Relaxed structures from a DFT study of an O vacancy near the interface of amorphous HfO2 on amorphous InGaZnO4

They can include metastable forms and reference structures, such as a clean host or a free molecule. Learned potentials proposed many of the starting structures, and made any amorphous part.

A periodic cell (Ga40Hf80In40O319Zn40), relaxed in HSE06:
519
Lattice="11 11 0 -11 11 0 0 0 26.3517" pbc="T T T"
O 7.925 12.179 0.001
O -4.939 8.425 0.109
O -3.08 12.077 0.062
In 1.753 9.308 0.243
In -9.284 9.329 0.252
O 4.31 5.66 0.402
O 5.282 11.044 0.422
O 4.377 16.748 0.433
O -5.803 11.098 0.482
O 3.489 8.265 0.619
Ga 0.819 4.335 0.715
O -7.568 8.295 0.667
Ga 0.858 15.332 0.705
In -1.391 2.111 0.944
O -0.639 5.61 0.87
In -1.395 13.11 0.92
O -0.623 16.6 0.865
Zn -5.768 13.03 1.032
Zn 5.244 13.014 0.986
O 0.216 7.965 1.125
O 0.198 18.96 1.124
Zn 6.878 7.496 1.399
O 7.692 9.855 1.418
O -3.328 9.784 1.524
Zn -4.002 7.579 1.64
O -3.813 5.477 1.734
O -3.832 16.381 1.684
In 4.92 9.53 1.8
In -6.172 9.579 1.816
In -1.274 9.55 1.883
O -10.273 10.291 1.862
O 0.781 10.28 1.858
In -9.126 12.034 1.916
In 1.908 12.027 1.893
In -1.308 20.469 1.861
O 0.705 2.812 1.966
O 1.824 5.346 1.982
O 0.766 13.825 1.971
O 1.841 16.363 1.969
Zn -3.717 11.599 2.063
Zn 7.282 11.614 2.098
Ga -1.993 5.538 2.248
In 3.655 6.575 2.174
O -7.373 13.149 2.207
O 3.662 13.142 2.182
Ga -2.026 16.518 2.199
In 3.64 17.608 2.202
O -2.194 7.474 2.331
O -2.297 18.456 2.279
O -4.395 13.401 2.405
O 6.593 13.421 2.367
Ga 0.671 6.776 2.478
Ga 0.655 17.758 2.464
O -1.756 14.66 2.624
O -1.769 3.699 2.652
O -1.716 11.848 2.658
O 9.226 11.922 2.707
O 5.338 7.696 2.806
O -5.655 7.77 2.789
O -7.804 10.449 2.823
O 3.264 10.429 2.78
Zn 2.949 3.782 2.905
Zn 2.959 14.769 2.888
Zn 6.194 15.219 2.893
Zn -4.792 15.212 2.954
O 2.029 7.825 3.088
O 1.985 18.824 3.11
O -5.149 10.841 3.394
O 5.896 10.829 3.402
O 4.496 4.873 3.484
O 4.5 15.893 3.455
O -0.52 5.943 3.641
Ga -9.371 9.614 3.57
Ga 1.708 9.616 3.563
O -0.556 16.933 3.608
Zn -6.763 11.934 3.712
Zn 4.269 11.917 3.691
In 0.094 3.85 3.793
Zn -2.831 13.451 3.85
In 0.101 14.852 3.772
O -0.702 9.293 3.939
Zn 8.174 13.469 3.863
O -0.73 20.28 3.921
O -9.792 11.598 4.102
O 1.258 11.585 4.089
In -1.884 7.611 4.536
O -3.342 16.956 4.542
In -1.92 18.581 4.507
O 1.978 3.98 4.586
O -3.33 6.001 4.553
In -0.779 11.359 4.595
In 10.182 11.351 4.605
O 1.992 15.014 4.566
In 5.775 7.141 4.749
In -5.21 7.187 4.749
Ga -4.154 10.381 4.84
Ga 6.843 10.349 4.878
O 3.679 17.838 4.946
O 3.652 6.803 5.001
O -3.721 8.65 4.982
O 7.266 8.616 5.017
O -4.208 14.258 5.047
O 6.79 14.273 5.04
O -0.805 2.641 5.197
O -2.809 11.659 5.232
O -0.771 13.626 5.179
O 8.177 11.638 5.27
O -8.944 9.426 5.423
O 2.093 9.425 5.422
O -7.255 12.693 5.408
O 3.76 12.689 5.38
In 3.629 15.839 5.538
In 3.611 4.811 5.565
Ga -3.742 4.817 5.899
Ga -3.74 15.8 5.913
Ga -8.002 8.021 6.126
In -8.986 11.609 6.088
In 2.042 11.605 6.085
Zn -5.558 13.147 6.067
Zn 5.448 13.143 6.062
Ga 2.999 8.01 6.161
O -5.367 5.616 6.303
O -5.016 11.081 6.325
O 5.97 11.07 6.347
O -5.367 16.584 6.327
O -1.089 7.499 6.48
O -0.02 10.733 6.497
O -1.089 18.483 6.451
O -0.042 21.728 6.502
O -6.253 8.473 6.717
O 4.741 8.461 6.755
Zn 0.38 8.788 6.773
Zn 0.371 19.777 6.757
Ga -0.37 3.041 6.945
Ga -0.352 14.037 6.931
Ga -3.253 11.966 7.082
Ga 7.738 11.959 7.107
O 0.061 4.754 7.438
O -2.68 4.89 7.41
O 1.802 7.438 7.414
O 0.074 15.751 7.418
O -2.668 15.882 7.414
O 1.815 18.423 7.377
Ga -6.126 10.144 7.465
Ga 4.871 10.132 7.492
O 0.995 1.91 7.599
O 3.267 4.495 7.584
Ga -1.246 6.083 7.594
O 1.01 12.911 7.592
O 3.294 15.509 7.558
Ga -1.235 17.078 7.579
Zn 5.549 6.948 7.734
Zn -5.458 6.963 7.728
O -7.869 10.702 7.697
O 3.131 10.707 7.713
O -4.518 13.232 7.709
O 6.473 13.233 7.712
O -1.805 2.159 7.778
O -1.796 13.158 7.757
Zn 1.73 5.611 8.104
O -2.543 10.585 8.073
O 8.451 10.585 8.102
Zn 1.743 16.604 8.082
In -0.605 11.379 8.431
In 10.392 11.372 8.439
O -3.828 7.289 8.696
O 7.174 7.275 8.709
O 0.581 9.533 8.848
O 0.589 20.522 8.838
In -3.203 3.451 8.931
In -3.196 14.445 8.931
O -5.258 10.405 9.034
O 5.741 10.401 9.06
Zn 2.028 2.26 9.156
Zn 2.031 13.251 9.158
Ga 4.196 4.526 9.261
O 4.499 6.423 9.269
O -0.768 6.658 9.34
In -3.453 9.197 9.268
In 7.55 9.182 9.281
Ga -8.633 9.991 9.251
Ga 2.362 9.988 9.261
Ga 4.199 15.531 9.252
O 4.5 17.433 9.26
O -0.757 17.654 9.325
Zn -5.497 12.382 9.449
Zn 5.5 12.385 9.455
O 3.933 13.682 9.546
O -7.067 13.677 9.553
O -7.378 8.9 10.011
O 3.62 8.896 10.016
O -4.899 15.471 10.005
O 6.099 15.482 9.999
O 2.383 5.394 10.119
Ga -0.117 8.319 10.069
O 2.392 16.391 10.103
Ga -0.108 19.312 10.062
O -8.855 11.464 10.273
O 2.151 11.463 10.282
O -3.824 12.95 10.29
O 7.171 12.959 10.295
O -0.911 11.904 10.392
O 10.086 11.897 10.4
In -4.684 6.599 10.547
Ga 3.144 7.129 10.548
Ga 3.147 18.131 10.542
O -2.013 3.958 10.624
In 6.314 6.587 10.556
O -1.74 9.013 10.601
O -1.991 14.954 10.604
O -1.73 19.998 10.602
Ga -1.395 5.683 10.793
Ga -1.386 16.682 10.779
O 1.35 2.747 10.943
O 1.356 13.748 10.941
O 1.375 7.893 11.072
O -4.53 8.775 11.086
O 6.474 8.765 11.096
Ga -6.099 9.835 11.108
Ga 4.907 9.836 11.103
O 1.383 18.89 11.069
O -5.975 11.661 11.297
O 5.029 11.664 11.304
In -2.669 11.674 11.375
In 8.324 11.681 11.377
Ga 1.689 4.4 11.635
O -2.843 6.432 11.617
Zn -10.358 11.616 11.555
Zn 0.643 11.612 11.552
In -7.626 12.839 11.567
In 3.38 12.843 11.568
Ga 1.697 15.403 11.624
O -2.836 17.42 11.614
Zn -4.238 14.351 11.697
Zn 6.778 14.368 11.699
O -0.019 5.201 11.91
O -6.464 6.731 11.869
O 4.532 6.728 11.876
O -0.007 16.207 11.897
O 3.483 14.916 12.147
O 3.471 3.909 12.157
In -1.148 3.246 12.488
In -2.429 8.447 12.538
In -1.143 14.245 12.469
In -2.424 19.443 12.538
O 0.285 9.954 12.565
O 0.297 20.959 12.572
O -6.772 9.417 12.792
O 4.233 9.416 12.788
Ga 4.446 5.218 12.889
O -3.07 13.174 12.894
O 7.929 13.175 12.902
Ga 4.453 16.224 12.888
Ga 1.038 8.325 12.954
O -2.914 10.509 13.015
O 8.098 10.509 13.017
Ga 1.045 19.329 12.953
O -4.834 15.523 13.148
O -0.228 1.571 13.195
O -0.224 12.572 13.187
O 6.176 15.532 13.156
O -8.363 12.027 13.322
O 2.642 12.026 13.321
O -0.618 18.487 13.343
O -0.625 7.485 13.35
O 2.004 17.709 13.448
O 1.995 6.704 13.45
Zn -5.48 8.269 13.501
Zn 5.524 8.265 13.497
O 1.152 3.919 13.597
O 1.167 14.923 13.585
Zn -3.256 5.805 13.724
Zn -3.257 16.794 13.697
O -3.777 7.641 13.837
O 7.226 7.635 13.832
Zn -0.724 10.73 13.95
O -1.624 4.616 13.999
Zn 10.271 10.729 13.951
O -1.61 15.614 13.98
Hf 0.217 5.732 14.129
Zn -7.74 10.33 14.148
Zn 3.265 10.328 14.142
Hf 0.224 16.733 14.116
Hf 1.427 2.124 14.469
Hf 1.431 13.13 14.457
Hf -3.574 11.981 14.63
Hf 7.426 11.979 14.636
O 4.247 5.523 14.715
O 1.839 8.862 14.739
O 4.251 16.524 14.714
O 1.841 19.862 14.745
O -5.341 13.27 15.089
O 5.659 13.266 15.082
Hf 2.98 7.148 15.263
O -6.289 8.214 15.332
O 4.71 8.212 15.329
Hf 2.981 18.15 15.265
O -2.03 10.903 15.386
O 8.968 10.899 15.395
Hf -5.339 15.248 15.406
Hf 5.661 15.245 15.402
O -10.335 11.322 15.522
O 0.669 11.324 15.511
O -3.657 16.194 15.642
O -3.666 5.205 15.686
O -4.907 10.841 15.726
O 6.091 10.838 15.725
O -2.555 13.369 15.71
O 8.438 13.366 15.728
O 1.639 5.677 15.824
O -8.124 13.622 15.848
O 2.877 13.624 15.842
O 1.642 16.675 15.82
O 0.101 2.796 15.942
O -0.804 6.019 15.915
O 0.108 13.802 15.929
O -0.8 17.025 15.897
O -7.649 10.745 16.056
O 3.35 10.741 16.053
Hf -1.819 4.279 16.203
Hf -1.823 15.288 16.18
Hf -6.474 12.267 16.532
Hf 4.517 12.27 16.523
Hf -0.995 1.164 16.583
Hf -0.99 12.172 16.568
Hf -9.689 9.74 16.716
Hf 1.308 9.741 16.707
Hf -5.163 9.047 16.778
Hf 5.832 9.047 16.779
O -3.484 8.065 16.933
O 7.508 8.06 16.949
O 2.397 7.865 17.133
O -0.196 8.267 17.134
O 2.398 18.864 17.137
O -0.201 19.269 17.134
O -5.6 15.308 17.346
O 5.375 15.281 17.336
Hf 0.594 6.416 17.442
Hf 0.589 17.417 17.433
Hf 1.761 3.354 17.479
Hf 1.754 14.357 17.469
O -0.127 15.351 17.642
O -0.121 4.343 17.655
O -0.528 10.611 17.813
O 10.472 10.61 17.826
O -5.903 7.418 17.918
O 5.085 7.42 17.916
O -2.699 15.652 17.943
O -2.692 4.622 17.971
O -5.146 12.484 18.046
O 5.833 12.467 18.044
Hf -1.959 8.763 18.137
Hf -1.959 19.769 18.144
Hf -4.259 6.109 18.155
Hf -4.265 17.127 18.178
O -1.66 1.982 18.312
O 2.252 10.266 18.345
O -1.675 12.995 18.286
O -7.523 13.29 18.259
O 3.459 13.288 18.257
O -8.745 10.27 18.353
O 2.1 5.154 18.547
O -5.899 9.935 18.517
O 5.1 9.925 18.527
O 2.088 16.154 18.544
O -3.039 10.41 18.567
O 7.957 10.417 18.578
O 1.021 12.979 18.638
O 1.041 1.986 18.662
Hf -7.458 8.512 19.017
Hf 3.532 8.509 19.01
Hf 5.203 14.211 19.149
O -2.881 7.187 19.195
Hf -5.779 14.226 19.158
O -2.896 18.217 19.23
Hf -1.173 3.78 19.31
O -0.414 6.13 19.324
Hf -1.186 14.794 19.289
O -0.423 17.15 19.314
Hf -1.336 11.435 19.628
O -5.157 5.279 19.698
O 1.659 7.773 19.686
Hf -4.689 11.262 19.746
Hf 9.659 11.414 19.656
Hf 2.539 11.848 19.674
Hf -8.435 11.851 19.679
O -5.174 16.31 19.715
O 1.667 18.782 19.692
Hf 6.3 11.255 19.753
O -1.022 8.941 19.974
O -1.017 19.974 19.967
O -4.161 13.531 20.182
O 6.83 13.49 20.158
Hf 1.375 5.768 20.365
O -6.437 12.284 20.372
O 4.538 12.276 20.369
Hf 1.368 16.78 20.364
O -2.387 15.795 20.508
O -2.355 4.781 20.558
O -7.997 9.937 20.613
O 2.978 9.926 20.612
O -10.482 11.184 20.613
O 0.506 11.173 20.597
O 0.429 4.028 20.717
O -6.737 7.604 20.657
O 4.249 7.606 20.657
O -1.304 13.215 20.732
O 0.401 15.051 20.717
O -1.307 2.198 20.767
O -6.834 14.832 20.793
O 4.157 14.839 20.786
Hf -1.75 6.704 20.907
O -2.89 11.186 20.918
Hf -1.75 17.693 20.913
Hf 0.792 9.133 21.029
O 8.101 11.152 20.951
Hf 0.791 20.134 21.037
O -5.012 9.941 21.44
O -8.715 12.998 21.386
O 2.244 13.008 21.368
O 5.981 9.917 21.457
Hf 4.66 5.726 21.596
Hf 4.662 16.727 21.588
Hf -3.503 3.556 21.719
O 0.158 7.031 21.744
Hf -3.456 14.574 21.748
O 0.156 18.032 21.742
Hf 0.391 2.227 21.857
O -3.099 7.85 21.851
Hf 0.358 13.256 21.871
O -3.059 18.846 21.932
O 2.532 5.934 21.983
O 2.541 16.94 21.97
Hf 4.178 9.215 22.242
O -4.497 5.235 22.277
Hf -6.814 9.243 22.25
Hf -6.864 13.34 22.318
Hf 4.09 13.342 22.311
O -4.501 16.221 22.297
Hf -3.093 9.796 22.384
Hf 7.872 9.793 22.429
O 2.071 8.695 22.606
O -0.925 9.556 22.574
O 2.081 19.695 22.595
O -0.906 20.549 22.557
O 4.021 11.215 22.833
O -2.067 16.596 22.825
O -2.057 5.688 22.876
O -6.957 11.247 22.854
O -4.822 13.446 22.893
O 6.109 13.481 22.851
O -5.917 7.417 23.082
O 5.058 7.357 23.075
O 4.142 4.288 23.213
O -2.243 13.87 23.217
O 4.122 15.302 23.21
O -2.356 2.919 23.258
O 0.619 0.812 23.443
Hf 1.5 6.973 23.428
O 0.591 11.829 23.443
Hf 1.538 17.967 23.437
O 0.364 3.375 23.515
Hf -3.768 6.765 23.544
O 0.42 14.404 23.521
Hf -3.759 17.72 23.573
O 8.532 11.012 24.046
O -2.475 11.13 24.013
O -3.756 8.801 24.102
O 7.114 8.761 24.211
Hf -1.327 4.43 24.318
O -7.742 13.139 24.315
O 3.235 13.098 24.274
Hf -1.318 15.427 24.329
Hf -0.589 10.417 24.374
Hf -0.557 21.378 24.355
O -7.034 9.292 24.503
O 4.035 9.258 24.504
O 6.141 11.407 24.529
Hf -3.64 12.979 24.55
O 0.078 6.03 24.591
O -4.87 11.327 24.59
Hf 7.188 13.18 24.619
O 0.103 17.019 24.573
O 2.946 6.357 24.678
O 2.959 17.363 24.695
Hf 4.146 11.239 24.848
O -5.141 5.874 24.866
O 0.624 8.633 24.893
Hf -6.867 11.26 24.881
O -5.097 16.879 24.918
O 0.65 19.616 24.892
Hf 1.168 2.055 24.998
Hf 1.208 13.071 24.982
Hf 3.95 4.29 25.174
Hf 3.989 15.401 25.173
O -2.475 17.351 25.202
O -2.552 6.461 25.276
Hf 4.535 7.372 25.277
Hf -6.428 7.462 25.319
O -2.843 3.777 25.538
O -2.817 14.64 25.514
Hf 7.365 10.181 25.727
O 5.517 14.062 25.703
Hf -3.712 10.036 25.789
O -5.478 14.079 25.77
Hf -0.835 18.266 25.846
O -0.186 0.778 25.917
O -0.326 3.324 25.92
Hf -0.844 7.292 25.866
O -1.682 9.27 25.895
O -0.16 11.79 25.925
O -0.287 14.326 25.922
O -1.665 20.228 25.856
O 2.186 3.691 25.988
O 2.246 14.71 25.984
O -8.614 11.379 26.125
O 2.423 11.361 26.116
Zn -4.081 5.064 26.248
Zn -4.219 15.764 26.261
